Relaxed structures: RaCdSbF

One point defect at a time was put into RaCdSbF: Cd vacancy; Sb vacancy; Cd-on-Sb antisite. The perfect cell has 32 atoms. Its lattice was held, and the atoms relaxed.

RaCdSbF (P4/nmm), relaxed in r2SCAN:
{"group": "P4/nmm", "origin": 2, "cell": {"a": 4.689, "c": 10.024}, "sites": [["Cd", "2a", 0.25, 0.75, 0], ["F", "2b", 0.25, 0.75, 0.5], ["Ra", "2c", 0.25, 0.25, 0.3554], ["Sb", "2c", 0.25, 0.25, 0.8215]]}

A neutral Cd vacancy in RaCdSbF (P4/nmm), 32-atom cell, relaxed in r2SCAN:
{"group": "I-4m2", "cell": {"a": 9.378, "c": 20.048}, "sites": [["Cd", "2a", 0, 0, 0], ["Cd", "4f", 0, 0.5, 0.5026], ["Cd", "8g", 0.2378, 0.2378, 0.5], ["F", "2c", 0, 0.5, 0.25], ["F", "2d", 0, 0.5, 0.75], ["F", "4e", 0, 0, 0.2506], ["F", "8h", 0.249, 0.251, 0.25], ["Ra", "8i", 0, 0.2501, 0.8216], ["Ra", "8i", 0, 0.251, 0.3227], ["Sb", "8i", 0, 0.248, 0.5887], ["Sb", "8i", 0, 0.2516, 0.0865]]}

A neutral Sb vacancy in RaCdSbF (P4/nmm), 32-atom cell, relaxed in r2SCAN:
{"group": "I4mm", "cell": {"a": 9.378, "c": 20.048}, "sites": [["Cd", "8d", 0, 0.2263, 0.4917], ["Cd", "8d", 0, 0.254, 0.0023], ["F", "8d", 0, 0.2431, 0.2541], ["F", "8d", 0, 0.2493, 0.7509], ["Ra", "2a", 0, 0, 0.1747], ["Ra", "2a", 0, 0, 0.6766], ["Ra", "4b", 0, 0.5, 0.1784], ["Ra", "8c", 0.2468, 0.2468, 0.8237], ["Sb", "2a", 0, 0, 0.9143], ["Sb", "4b", 0, 0.5, 0.4128], ["Sb", "8c", 0.247, 0.247, 0.5879]]}

A neutral Cd-on-Sb antisite in RaCdSbF (P4/nmm), 32-atom cell, spin-polarized, relaxed in r2SCAN:
{"group": "I4mm", "cell": {"a": 9.378, "c": 20.048}, "sites": [["Cd", "2a", 0, 0, 0.4106], ["Cd", "8d", 0, 0.2442, 0.4979], ["Cd", "8d", 0, 0.25, 0.0012], ["F", "8d", 0, 0.249, 0.7491], ["F", "8d", 0, 0.2528, 0.2511], ["Ra", "2a", 0, 0, 0.1815], ["Ra", "2a", 0, 0, 0.6754], ["Ra", "4b", 0, 0.5, 0.177], ["Ra", "8c", 0.2477, 0.2477, 0.8216], ["Sb", "2a", 0, 0, 0.9115], ["Sb", "4b", 0, 0.5, 0.4127], ["Sb", "8c", 0.2496, 0.2496, 0.0894]]}
